Relaxed surfaces of TiV2O4 (Fd-3m)

Miller indices refer to the conventional cell with roughly a = 8.6 Å. A slab's termination, or an adsorbate's site, needn't be the most stable one. Unless it was free, the lattice is the bulk crystal's, which may come from another functional.

A (310) slab with H2O added as an adsorbate (2 H, 49 O, 12 Ti and 24 V atoms, net moment 2 μB), relaxed in r2SCAN+U with the first 25 atoms held:
87
Lattice="8.5565 0 0 0 13.445 0 0 0 22.7899" pbc="T T F"
O 4.339 6.053 6.095
O 4.236 12.898 6.127
V 6.252 6.187 6.416
V 4.161 1.205 6.809
O 2.251 1.634 6.839
O 6.458 8.08 6.795
O 6.069 1.453 6.875
Ti 3.347 4.729 6.915
V 4.292 8.037 6.872
O 2.28 8.25 6.86
Ti 5.157 11.607 6.929
O 4.156 10.066 7.418
V 6.449 3.247 7.455
O 4.35 3.287 7.481
O 8.512 3.385 7.524
V 2.096 9.942 7.561
O 0.125 10.06 7.555
Ti 1.072 2.056 8.095
O 2.066 5.359 8.121
Ti 7.551 8.731 8.124
O 6.523 12.136 8.095
V 0.035 5.307 8.156
O 6.469 5.317 8.193
O 2.128 11.911 8.237
V 0.065 12.047 8.2
O 0.006 0.626 8.713
O 4.242 0.651 8.769
V 6.41 0.711 8.78
O 0.037 7.359 8.805
V 2.166 7.366 8.764
O 4.306 7.383 8.848
V 4.251 2.638 9.507
O 2.129 2.723 9.496
O 6.373 2.741 9.491
Ti 5.344 6.006 9.516
O 2.187 9.38 9.497
V 4.316 9.426 9.461
O 6.441 9.396 9.457
Ti 3.173 12.734 9.46
O 8.55 4.738 10.141
V 6.396 11.421 10.091
V 2.123 4.716 10.196
O 4.244 4.688 10.152
O 4.272 11.402 10.16
O 8.517 11.442 10.178
V 8.534 0.06 10.776
Ti 7.449 3.405 10.836
V 0.034 6.708 10.84
O 2.161 6.741 10.839
O 6.459 6.752 10.812
Ti 1.078 10.118 10.797
O 2.094 13.392 10.808
O 6.422 13.413 10.786
V 2.12 1.983 11.484
O 4.269 2.024 11.523
O 8.52 2.034 11.529
O 0.029 8.753 11.452
O 4.313 8.785 11.501
V 6.442 8.767 11.535
O 6.411 4.212 12.07
O 2.189 10.838 12.117
V 4.316 10.839 12.145
Ti 5.358 0.646 12.167
O 2.211 3.998 12.171
V 4.333 4.029 12.202
Ti 3.274 7.4 12.171
O 6.351 10.783 12.171
O 4.393 6.072 12.737
V 6.353 6.177 12.739
O 4.25 12.774 12.778
O 0.066 12.898 12.845
V 2.178 12.922 12.842
O 8.428 6.07 12.888
O 1.845 1.294 13.446
Ti 0.877 4.533 13.361
O 6.56 7.878 13.432
V 0.01 8.097 13.422
Ti 7.647 11.407 13.363
O 6.494 1.178 13.454
V 8.449 1.517 13.492
O 2.175 8.044 13.506
V 1.99 9.932 13.875
H 3.486 2.413 14.108
O 4.235 3.045 14.159
O 8.54 3.244 14.216
O 0.078 10.092 14.19
H 5.039 2.502 14.258

A (310) slab with H2O added as an adsorbate (2 H, 49 O, 12 Ti and 24 V atoms, net moment 2 μB), relaxed in r2SCAN+U with the first 25 atoms held:
87
Lattice="8.5565 0 0 0 13.445 0 0 0 22.7899" pbc="T T F"
O 4.339 6.053 6.095
O 4.236 12.898 6.127
V 6.252 6.187 6.416
V 4.161 1.205 6.809
O 2.251 1.634 6.839
O 6.458 8.08 6.795
O 6.069 1.453 6.875
Ti 3.347 4.729 6.915
V 4.292 8.037 6.872
O 2.28 8.25 6.86
Ti 5.157 11.607 6.929
O 4.156 10.066 7.418
V 6.449 3.247 7.455
O 4.35 3.287 7.481
O 8.512 3.385 7.524
V 2.096 9.942 7.561
O 0.125 10.06 7.555
Ti 1.072 2.056 8.095
O 2.066 5.359 8.121
Ti 7.551 8.731 8.124
O 6.523 12.136 8.095
V 0.035 5.307 8.156
O 6.469 5.317 8.193
O 2.128 11.911 8.237
V 0.065 12.047 8.2
O 0.002 0.628 8.702
O 4.249 0.654 8.767
V 6.408 0.704 8.777
O 0.026 7.357 8.819
V 2.155 7.373 8.772
O 4.299 7.399 8.847
O 6.43 9.398 9.444
Ti 3.199 12.716 9.443
V 4.253 2.638 9.516
O 2.13 2.719 9.506
O 6.368 2.729 9.474
Ti 5.353 6.035 9.512
O 2.173 9.395 9.516
V 4.303 9.439 9.47
O 4.237 4.695 10.119
O 8.546 4.741 10.146
V 6.402 11.417 10.098
V 2.115 4.72 10.193
O 4.285 11.423 10.174
O 8.528 11.425 10.171
V 8.535 0.04 10.747
Ti 7.465 3.375 10.809
O 2.138 6.737 10.83
O 6.444 6.764 10.811
Ti 1.076 10.117 10.837
O 2.104 13.395 10.794
O 6.41 13.424 10.792
V 0.016 6.709 10.872
V 2.139 1.982 11.483
O 8.544 2 11.508
O 0.006 8.76 11.471
O 4.304 8.782 11.497
V 6.424 8.782 11.505
O 4.291 2.052 11.584
O 6.398 4.098 12.045
V 4.333 4.104 12.094
O 6.344 10.795 12.138
Ti 5.358 0.638 12.189
O 2.227 3.986 12.181
Ti 3.243 7.399 12.182
V 4.237 10.788 12.233
O 2.118 10.889 12.202
V 6.353 6.049 12.743
V 2.221 12.938 12.749
O 4.291 6.058 12.78
O 0.148 12.838 12.791
O 4.171 12.806 12.809
O 8.46 6.108 12.956
Ti 0.87 4.534 13.342
Ti 7.649 11.384 13.332
O 1.849 1.161 13.405
O 6.559 1.019 13.455
V 8.434 1.461 13.454
O 2.138 8.031 13.502
O 6.51 8.018 13.492
V 0.063 8.149 13.454
H 5.857 8.492 14.027
V 2.143 9.943 14.024
O 0.01 3.186 14.162
O 0.099 10.113 14.17
O 4.203 10.053 14.205
H 4.546 10.701 14.827

A (310) slab (48 O, 12 Ti and 24 V atoms, net moment 2 μB), relaxed in r2SCAN+U with the first 25 atoms held:
84
Lattice="8.5565 0 0 0 13.445 0 0 0 22.7899" pbc="T T F"
O 4.339 6.053 6.095
O 4.236 12.898 6.127
V 6.252 6.187 6.416
V 4.161 1.205 6.809
O 2.251 1.634 6.839
O 6.458 8.08 6.795
O 6.069 1.453 6.875
Ti 3.347 4.729 6.915
V 4.292 8.037 6.872
O 2.28 8.25 6.86
Ti 5.157 11.607 6.929
O 4.156 10.066 7.418
V 6.449 3.247 7.455
O 4.35 3.287 7.481
O 8.512 3.385 7.524
V 2.096 9.942 7.561
O 0.125 10.06 7.555
Ti 1.072 2.056 8.095
O 2.066 5.359 8.121
Ti 7.551 8.731 8.124
O 6.523 12.136 8.095
V 0.035 5.307 8.156
O 6.469 5.317 8.193
O 2.128 11.911 8.237
V 0.065 12.047 8.2
O 0.002 0.627 8.702
O 4.247 0.653 8.767
V 6.409 0.708 8.775
O 0.036 7.36 8.808
V 2.164 7.371 8.77
O 4.305 7.401 8.848
Ti 3.183 12.731 9.441
V 4.256 2.639 9.518
O 2.13 2.718 9.506
O 6.369 2.729 9.476
Ti 5.358 6.031 9.517
O 2.184 9.393 9.507
V 4.317 9.429 9.471
O 6.438 9.402 9.451
O 4.24 4.687 10.122
O 8.555 4.746 10.144
V 6.379 11.415 10.095
V 2.121 4.724 10.195
O 4.254 11.41 10.182
O 8.502 11.431 10.168
V 8.529 0.043 10.748
Ti 7.468 3.386 10.815
O 2.159 6.743 10.831
O 6.462 6.762 10.788
Ti 1.069 10.121 10.805
O 2.098 13.409 10.795
O 6.401 13.42 10.787
V 0.032 6.712 10.861
V 2.139 1.993 11.486
O 8.541 1.998 11.519
O 0.034 8.763 11.454
O 4.312 8.808 11.512
O 4.296 2.055 11.588
V 6.437 8.768 11.566
O 6.415 4.12 12.042
V 4.354 4.111 12.101
Ti 5.36 0.643 12.184
O 2.239 3.989 12.184
Ti 3.272 7.397 12.179
V 4.259 10.824 12.166
O 6.297 10.812 12.179
O 2.135 10.896 12.173
O 4.31 6.063 12.753
V 6.383 6.134 12.757
O 0.161 12.836 12.787
O 4.161 12.797 12.776
V 2.213 12.961 12.756
O 8.51 6.103 12.92
Ti 0.879 4.532 13.347
O 1.855 1.172 13.41
O 6.586 7.988 13.449
V 8.521 8.136 13.444
Ti 7.603 11.438 13.356
O 6.564 0.975 13.46
V 8.431 1.469 13.468
O 2.184 8.033 13.541
V 1.965 9.869 13.888
O 0.011 3.177 14.172
O 0.076 10.171 14.183

A (310) slab with NH3 added as an adsorbate (3 H, 1 N, 48 O, 12 Ti and 24 V atoms, net moment 2 μB), relaxed in r2SCAN+U with the first 25 atoms held:
88
Lattice="8.5565 0 0 0 13.445 0 0 0 22.7899" pbc="T T F"
O 4.339 6.053 6.095
O 4.236 12.898 6.127
V 6.252 6.187 6.416
V 4.161 1.205 6.809
O 2.251 1.634 6.839
O 6.458 8.08 6.795
O 6.069 1.453 6.875
Ti 3.347 4.729 6.915
V 4.292 8.037 6.872
O 2.28 8.25 6.86
Ti 5.157 11.607 6.929
O 4.156 10.066 7.418
V 6.449 3.247 7.455
O 4.35 3.287 7.481
O 8.512 3.385 7.524
V 2.096 9.942 7.561
O 0.125 10.06 7.555
Ti 1.072 2.056 8.095
O 2.066 5.359 8.121
Ti 7.551 8.731 8.124
O 6.523 12.136 8.095
V 0.035 5.307 8.156
O 6.469 5.317 8.193
O 2.128 11.911 8.237
V 0.065 12.047 8.2
O 0.005 0.628 8.711
O 4.237 0.655 8.772
V 6.408 0.709 8.782
O 0.04 7.361 8.81
V 2.169 7.364 8.762
O 4.311 7.391 8.845
V 4.245 2.635 9.513
O 2.126 2.722 9.504
O 6.365 2.744 9.485
Ti 5.354 6.024 9.507
O 2.198 9.371 9.488
V 4.324 9.431 9.462
O 6.448 9.397 9.459
Ti 3.169 12.735 9.465
O 4.235 4.698 10.119
O 8.55 4.743 10.141
V 6.398 11.426 10.099
V 2.116 4.715 10.197
O 4.268 11.404 10.164
O 8.52 11.431 10.176
V 8.514 0.045 10.784
Ti 7.447 3.404 10.824
V 0.039 6.713 10.846
O 2.166 6.742 10.84
O 6.467 6.76 10.806
Ti 1.085 10.108 10.78
O 2.084 13.383 10.811
O 6.393 13.429 10.788
V 2.121 1.976 11.498
O 8.507 2.031 11.508
O 0.034 8.762 11.469
O 4.321 8.78 11.498
V 6.449 8.779 11.542
O 4.268 2.06 11.573
V 4.339 4.087 12.091
O 6.403 4.22 12.053
O 2.187 10.814 12.109
V 4.336 10.83 12.149
Ti 5.332 0.642 12.189
O 2.236 3.998 12.189
Ti 3.275 7.406 12.174
O 6.352 10.787 12.157
O 4.404 6.072 12.744
V 6.374 6.195 12.737
O 4.222 12.769 12.786
O 0.015 12.878 12.835
V 2.123 12.873 12.845
O 8.43 6.051 12.89
O 1.794 1.227 13.414
Ti 0.867 4.498 13.358
O 6.553 7.881 13.446
V 0.015 8.075 13.434
O 6.474 1.112 13.49
V 8.436 1.457 13.456
O 2.18 8.059 13.495
Ti 7.6 11.341 13.516
V 1.951 9.956 13.884
O 8.54 3.208 14.199
O 0.068 9.994 14.31
H 6.404 13.277 14.785
N 6.661 12.37 15.222
H 5.809 11.945 15.57
H 7.249 12.562 16.026

A (310) slab with NH3 added as an adsorbate (3 H, 1 N, 48 O, 12 Ti and 24 V atoms, net moment 2 μB), relaxed in r2SCAN+U with the first 25 atoms held:
88
Lattice="8.5565 0 0 0 13.445 0 0 0 22.7899" pbc="T T F"
O 4.339 6.053 6.095
O 4.236 12.898 6.127
V 6.252 6.187 6.416
V 4.161 1.205 6.809
O 2.251 1.634 6.839
O 6.458 8.08 6.795
O 6.069 1.453 6.875
Ti 3.347 4.729 6.915
V 4.292 8.037 6.872
O 2.28 8.25 6.86
Ti 5.157 11.607 6.929
O 4.156 10.066 7.418
V 6.449 3.247 7.455
O 4.35 3.287 7.481
O 8.512 3.385 7.524
V 2.096 9.942 7.561
O 0.125 10.06 7.555
Ti 1.072 2.056 8.095
O 2.066 5.359 8.121
Ti 7.551 8.731 8.124
O 6.523 12.136 8.095
V 0.035 5.307 8.156
O 6.469 5.317 8.193
O 2.128 11.911 8.237
V 0.065 12.047 8.2
O 0.002 0.628 8.707
O 4.236 0.654 8.772
V 6.405 0.708 8.781
O 0.038 7.36 8.811
V 2.168 7.366 8.764
O 4.311 7.396 8.845
V 4.241 2.636 9.515
O 2.122 2.717 9.508
O 6.361 2.738 9.481
Ti 5.359 6.031 9.505
O 2.188 9.38 9.495
V 4.317 9.43 9.465
O 6.442 9.396 9.459
Ti 3.163 12.74 9.466
O 4.232 4.706 10.094
O 8.549 4.737 10.137
V 6.386 11.424 10.095
V 2.111 4.716 10.196
O 4.262 11.403 10.161
O 8.509 11.439 10.175
V 8.521 0.058 10.77
Ti 7.448 3.398 10.815
O 2.182 6.74 10.839
O 6.479 6.756 10.807
Ti 1.074 10.117 10.791
O 2.086 13.41 10.81
O 6.4 13.417 10.787
V 0.054 6.698 10.852
V 2.109 2.006 11.518
O 8.504 2.031 11.522
O 0.037 8.746 11.453
O 4.318 8.772 11.503
V 6.449 8.766 11.539
O 4.266 2.068 11.585
O 6.405 4.209 12.039
V 4.341 4.102 12.054
O 2.181 10.838 12.111
V 4.304 10.832 12.143
Ti 5.331 0.635 12.187
O 2.252 4.034 12.167
Ti 3.296 7.378 12.18
O 6.336 10.78 12.175
V 6.444 6.174 12.738
O 4.442 6.065 12.754
O 4.216 12.758 12.768
O 0.059 12.867 12.817
V 2.156 12.934 12.84
O 8.48 6.03 12.9
O 6.573 7.877 13.439
V 0.032 8.055 13.407
Ti 7.637 11.399 13.366
O 6.484 1.055 13.472
O 1.776 1.292 13.48
V 8.375 1.507 13.483
Ti 0.936 4.468 13.5
O 2.198 8.021 13.518
V 1.997 9.912 13.856
O 8.385 3.225 14.209
O 0.085 10.07 14.163
H 2.458 2.73 14.63
N 2.435 3.704 14.969
H 3.375 4.084 14.986
H 2.097 3.684 15.925

A (310) slab with NH3 added as an adsorbate (3 H, 1 N, 48 O, 12 Ti and 24 V atoms, net moment 2 μB), relaxed in r2SCAN+U with the first 25 atoms held:
88
Lattice="8.5565 0 0 0 13.445 0 0 0 22.7899" pbc="T T F"
O 4.339 6.053 6.095
O 4.236 12.898 6.127
V 6.252 6.187 6.416
V 4.161 1.205 6.809
O 2.251 1.634 6.839
O 6.458 8.08 6.795
O 6.069 1.453 6.875
Ti 3.347 4.729 6.915
V 4.292 8.037 6.872
O 2.28 8.25 6.86
Ti 5.157 11.607 6.929
O 4.156 10.066 7.418
V 6.449 3.247 7.455
O 4.35 3.287 7.481
O 8.512 3.385 7.524
V 2.096 9.942 7.561
O 0.125 10.06 7.555
Ti 1.072 2.056 8.095
O 2.066 5.359 8.121
Ti 7.551 8.731 8.124
O 6.523 12.136 8.095
V 0.035 5.307 8.156
O 6.469 5.317 8.193
O 2.128 11.911 8.237
V 0.065 12.047 8.2
O 0.003 0.629 8.708
O 4.237 0.655 8.771
V 6.405 0.703 8.779
O 0.037 7.359 8.811
V 2.166 7.37 8.765
O 4.309 7.4 8.846
V 4.239 2.638 9.515
O 2.122 2.723 9.511
O 6.349 2.729 9.464
Ti 5.356 6.032 9.509
O 2.196 9.382 9.495
V 4.328 9.432 9.466
O 6.452 9.397 9.462
Ti 3.172 12.735 9.462
O 4.223 4.705 10.126
O 8.548 4.747 10.147
V 6.395 11.426 10.095
V 2.111 4.725 10.19
O 4.272 11.408 10.164
O 8.515 11.446 10.178
V 8.53 0.063 10.77
Ti 7.442 3.388 10.793
V 0.037 6.712 10.85
O 2.168 6.744 10.838
O 6.46 6.748 10.795
Ti 1.081 10.119 10.789
O 2.095 13.406 10.809
O 6.409 13.429 10.796
V 2.129 1.985 11.505
O 8.536 2.047 11.508
O 0.06 8.75 11.465
O 4.337 8.788 11.5
O 4.27 2.068 11.587
V 6.456 8.753 11.567
O 6.392 4.124 12.03
V 4.351 4.094 12.083
O 2.196 10.832 12.11
V 4.323 10.832 12.148
Ti 5.358 0.655 12.202
O 2.183 4.013 12.192
Ti 3.278 7.42 12.173
O 6.354 10.786 12.166
O 4.272 6.047 12.85
V 6.373 6.118 12.761
O 4.248 12.773 12.777
O 0.074 12.892 12.826
V 2.18 12.908 12.84
O 8.524 6.047 12.887
O 1.799 1.271 13.433
V 8.449 1.51 13.448
Ti 0.991 4.626 13.434
Ti 7.62 11.432 13.37
O 6.541 1.1 13.467
O 6.595 7.947 13.483
O 2.187 8.05 13.526
V 8.51 8.132 13.458
V 1.95 9.94 13.865
O 0.028 3.337 14.101
O 0.054 10.128 14.217
H 3.208 5.653 14.398
N 2.364 5.386 14.934
H 2.041 6.24 15.38
H 2.623 4.72 15.655

A (310) slab with NH3 added as an adsorbate (3 H, 1 N, 48 O, 12 Ti and 24 V atoms, net moment 2 μB), relaxed in r2SCAN+U with the first 25 atoms held:
88
Lattice="8.5565 0 0 0 13.445 0 0 0 22.7899" pbc="T T F"
O 4.339 6.053 6.095
O 4.236 12.898 6.127
V 6.252 6.187 6.416
V 4.161 1.205 6.809
O 2.251 1.634 6.839
O 6.458 8.08 6.795
O 6.069 1.453 6.875
Ti 3.347 4.729 6.915
V 4.292 8.037 6.872
O 2.28 8.25 6.86
Ti 5.157 11.607 6.929
O 4.156 10.066 7.418
V 6.449 3.247 7.455
O 4.35 3.287 7.481
O 8.512 3.385 7.524
V 2.096 9.942 7.561
O 0.125 10.06 7.555
Ti 1.072 2.056 8.095
O 2.066 5.359 8.121
Ti 7.551 8.731 8.124
O 6.523 12.136 8.095
V 0.035 5.307 8.156
O 6.469 5.317 8.193
O 2.128 11.911 8.237
V 0.065 12.047 8.2
O 0.002 0.63 8.724
O 4.235 0.654 8.774
V 6.405 0.71 8.777
O 0.039 7.361 8.805
V 2.169 7.367 8.766
O 4.31 7.403 8.847
V 4.242 2.644 9.505
O 2.119 2.72 9.508
O 6.358 2.732 9.478
Ti 5.357 6.032 9.515
O 2.202 9.381 9.491
V 4.329 9.433 9.468
O 6.45 9.41 9.455
Ti 3.167 12.733 9.46
O 4.234 4.69 10.12
O 8.551 4.75 10.144
V 6.402 11.425 10.093
V 2.115 4.726 10.196
O 4.279 11.42 10.173
O 8.516 11.443 10.178
V 8.517 0.048 10.783
Ti 7.455 3.397 10.815
O 2.163 6.747 10.833
O 6.463 6.764 10.787
Ti 1.089 10.114 10.78
O 2.077 13.388 10.809
O 6.383 13.442 10.801
V 0.035 6.717 10.855
O 0.045 8.769 11.448
V 2.103 1.986 11.496
O 4.335 8.798 11.508
O 8.487 2.006 11.556
O 4.248 2.057 11.562
V 6.455 8.768 11.56
O 6.394 4.115 12.046
Ti 5.297 0.667 12.141
V 4.332 4.123 12.1
O 2.196 10.826 12.116
V 4.327 10.809 12.143
O 2.224 3.994 12.182
Ti 3.277 7.404 12.181
O 6.393 10.809 12.188
O 4.228 12.803 12.728
O 4.308 6.064 12.765
V 6.383 6.137 12.758
V 2.133 12.874 12.823
O 8.512 6.117 12.912
O 0.003 12.835 12.855
O 1.804 1.238 13.43
Ti 0.892 4.565 13.363
O 6.596 7.994 13.447
V 8.536 8.144 13.433
V 8.513 1.539 13.525
O 2.199 8.058 13.542
Ti 7.517 11.452 13.497
O 6.47 1.096 13.605
V 1.993 9.906 13.864
O 0.088 10.19 14.121
O 0.007 3.252 14.231
H 6.391 0.371 14.298
H 5.414 12.067 14.953
N 6.421 12.198 14.966
H 6.729 12.075 15.924

A (310) slab with NH3 added as an adsorbate (3 H, 1 N, 48 O, 12 Ti and 24 V atoms, net moment 2 μB), relaxed in r2SCAN+U with the first 25 atoms held:
88
Lattice="8.5565 0 0 0 13.445 0 0 0 22.7899" pbc="T T F"
O 4.339 6.053 6.095
O 4.236 12.898 6.127
V 6.252 6.187 6.416
V 4.161 1.205 6.809
O 2.251 1.634 6.839
O 6.458 8.08 6.795
O 6.069 1.453 6.875
Ti 3.347 4.729 6.915
V 4.292 8.037 6.872
O 2.28 8.25 6.86
Ti 5.157 11.607 6.929
O 4.156 10.066 7.418
V 6.449 3.247 7.455
O 4.35 3.287 7.481
O 8.512 3.385 7.524
V 2.096 9.942 7.561
O 0.125 10.06 7.555
Ti 1.072 2.056 8.095
O 2.066 5.359 8.121
Ti 7.551 8.731 8.124
O 6.523 12.136 8.095
V 0.035 5.307 8.156
O 6.469 5.317 8.193
O 2.128 11.911 8.237
V 0.065 12.047 8.2
O 0.005 0.627 8.709
O 4.242 0.654 8.77
V 6.409 0.711 8.78
O 0.037 7.359 8.805
V 2.165 7.366 8.762
O 4.304 7.383 8.846
V 4.25 2.638 9.519
O 2.128 2.72 9.503
O 6.371 2.74 9.488
Ti 5.341 6.007 9.513
O 2.187 9.378 9.494
V 4.316 9.425 9.459
O 6.441 9.395 9.458
Ti 3.174 12.735 9.459
O 4.241 4.69 10.149
O 8.552 4.739 10.14
V 6.394 11.422 10.091
V 2.123 4.717 10.196
O 4.271 11.4 10.157
O 8.515 11.443 10.175
V 8.534 0.061 10.771
Ti 7.45 3.404 10.829
V 0.032 6.71 10.838
O 2.158 6.742 10.839
O 6.458 6.755 10.807
Ti 1.076 10.117 10.79
O 2.096 13.394 10.806
O 6.419 13.414 10.782
O 0.027 8.754 11.45
V 2.128 1.983 11.496
O 8.522 2.035 11.525
O 4.313 8.784 11.496
V 6.441 8.766 11.536
O 4.277 2.038 11.557
O 6.42 4.221 12.062
O 2.191 10.831 12.106
V 4.315 10.834 12.141
Ti 5.359 0.639 12.175
O 2.208 4.003 12.174
V 4.339 4.053 12.219
Ti 3.266 7.408 12.171
O 6.348 10.781 12.17
V 6.353 6.181 12.733
O 4.39 6.09 12.75
O 4.245 12.766 12.771
O 0.072 12.877 12.825
V 2.176 12.907 12.837
O 8.428 6.078 12.888
Ti 0.854 4.523 13.341
O 1.823 1.265 13.444
O 6.558 7.876 13.439
V 0.006 8.105 13.42
Ti 7.633 11.413 13.366
O 6.516 1.12 13.457
V 8.448 1.501 13.486
O 2.171 8.057 13.507
V 1.971 9.948 13.873
N 4.334 3.174 14.242
O 8.537 3.236 14.22
O 0.061 10.096 14.199
H 3.542 2.527 14.274
H 5.183 2.617 14.356
H 4.258 3.788 15.045

A (310) slab with NH3 added as an adsorbate (3 H, 1 N, 48 O, 12 Ti and 24 V atoms, net moment 2 μB), relaxed in r2SCAN+U with the first 25 atoms held:
88
Lattice="8.5565 0 0 0 13.445 0 0 0 22.7899" pbc="T T F"
O 4.339 6.053 6.095
O 4.236 12.898 6.127
V 6.252 6.187 6.416
V 4.161 1.205 6.809
O 2.251 1.634 6.839
O 6.458 8.08 6.795
O 6.069 1.453 6.875
Ti 3.347 4.729 6.915
V 4.292 8.037 6.872
O 2.28 8.25 6.86
Ti 5.157 11.607 6.929
O 4.156 10.066 7.418
V 6.449 3.247 7.455
O 4.35 3.287 7.481
O 8.512 3.385 7.524
V 2.096 9.942 7.561
O 0.125 10.06 7.555
Ti 1.072 2.056 8.095
O 2.066 5.359 8.121
Ti 7.551 8.731 8.124
O 6.523 12.136 8.095
V 0.035 5.307 8.156
O 6.469 5.317 8.193
O 2.128 11.911 8.237
V 0.065 12.047 8.2
O 0.001 0.63 8.702
O 4.24 0.654 8.771
V 6.406 0.708 8.785
O 0.035 7.355 8.809
V 2.162 7.366 8.761
O 4.304 7.389 8.842
O 6.437 9.397 9.447
V 4.247 2.631 9.522
O 2.128 2.717 9.508
O 6.366 2.744 9.49
Ti 5.345 6.022 9.502
O 2.188 9.376 9.492
V 4.312 9.434 9.459
Ti 3.181 12.726 9.465
O 4.23 4.697 10.124
O 8.543 4.731 10.142
V 6.404 11.427 10.095
V 2.111 4.706 10.196
O 4.288 11.413 10.168
O 8.525 11.445 10.175
V 8.526 0.067 10.764
Ti 7.436 3.404 10.837
V 0.025 6.703 10.838
O 2.145 6.727 10.834
O 6.458 6.762 10.802
Ti 1.076 10.113 10.79
O 2.095 13.395 10.805
O 6.406 13.422 10.793
O 0.017 8.745 11.436
V 2.128 1.981 11.507
O 8.514 2.044 11.521
O 4.294 8.743 11.48
V 6.431 8.772 11.51
O 4.28 2.057 11.59
V 4.341 4.09 12.098
O 6.401 4.246 12.064
O 2.165 10.822 12.115
Ti 5.336 0.616 12.207
O 2.232 4.006 12.196
Ti 3.243 7.385 12.176
V 4.262 10.765 12.168
O 6.356 10.77 12.151
V 6.384 6.222 12.737
O 4.406 6.082 12.76
O 4.223 12.737 12.798
O 0.066 12.87 12.796
V 2.161 12.901 12.837
O 8.416 6.064 12.906
Ti 7.685 11.367 13.307
O 1.787 1.238 13.425
Ti 0.865 4.51 13.363
V 8.552 8.088 13.391
O 6.517 1.075 13.456
V 8.425 1.486 13.478
O 2.143 8.033 13.502
O 6.496 7.963 13.454
V 2.109 9.98 13.938
H 5.21 9.199 14.065
O 0.123 10.043 14.119
O 8.526 3.23 14.206
N 4.481 9.862 14.411
H 4.958 10.708 14.72
H 4.159 9.418 15.269

A (310) slab (48 O, 12 Ti and 24 V atoms, net moment 2 μB), relaxed in r2SCAN+U with the first 25 atoms held:
84
Lattice="8.5565 0 0 0 13.445 0 0 0 22.7899" pbc="T T F"
O 4.339 6.053 6.095
O 4.236 12.898 6.127
V 6.252 6.187 6.416
V 4.161 1.205 6.809
O 2.251 1.634 6.839
O 6.458 8.08 6.795
O 6.069 1.453 6.875
Ti 3.347 4.729 6.915
V 4.292 8.037 6.872
O 2.28 8.25 6.86
Ti 5.157 11.607 6.929
O 4.156 10.066 7.418
V 6.449 3.247 7.455
O 4.35 3.287 7.481
O 8.512 3.385 7.524
V 2.096 9.942 7.561
O 0.125 10.06 7.555
Ti 1.072 2.056 8.095
O 2.066 5.359 8.121
Ti 7.551 8.731 8.124
O 6.523 12.136 8.095
V 0.035 5.307 8.156
O 6.469 5.317 8.193
O 2.128 11.911 8.237
V 0.065 12.047 8.2
O 0.004 0.628 8.708
O 4.24 0.655 8.771
V 6.408 0.71 8.782
O 0.037 7.358 8.806
V 2.165 7.366 8.762
O 4.307 7.388 8.844
V 4.248 2.634 9.519
O 2.129 2.72 9.505
O 6.37 2.743 9.488
Ti 5.351 6.022 9.506
O 2.186 9.377 9.493
V 4.315 9.427 9.459
O 6.441 9.396 9.455
Ti 3.171 12.735 9.461
O 4.235 4.696 10.122
O 8.549 4.736 10.14
V 6.39 11.425 10.093
V 2.116 4.713 10.197
O 4.267 11.398 10.156
O 8.512 11.44 10.173
V 8.526 0.057 10.772
Ti 7.449 3.399 10.832
V 0.037 6.706 10.841
O 2.164 6.74 10.839
O 6.465 6.758 10.803
Ti 1.072 10.115 10.789
O 2.091 13.393 10.804
O 6.406 13.418 10.784
O 0.027 8.749 11.45
V 2.129 1.981 11.506
O 8.517 2.034 11.519
O 4.314 8.776 11.492
V 6.443 8.77 11.533
O 4.281 2.065 11.584
V 4.342 4.089 12.095
O 6.406 4.223 12.059
O 2.191 10.818 12.102
V 4.312 10.829 12.139
Ti 5.351 0.638 12.195
O 2.238 4.005 12.191
Ti 3.271 7.404 12.173
O 6.343 10.779 12.168
O 4.405 6.076 12.741
V 6.375 6.195 12.736
O 4.233 12.753 12.764
O 0.07 12.852 12.81
V 2.168 12.892 12.837
O 8.433 6.067 12.891
O 1.793 1.24 13.416
Ti 0.875 4.519 13.363
O 6.553 7.888 13.435
V 0.012 8.098 13.42
Ti 7.624 11.408 13.375
O 6.531 1.062 13.45
V 8.441 1.49 13.485
O 2.176 8.051 13.502
V 1.97 9.948 13.879
O 8.53 3.235 14.196
O 0.058 10.085 14.196
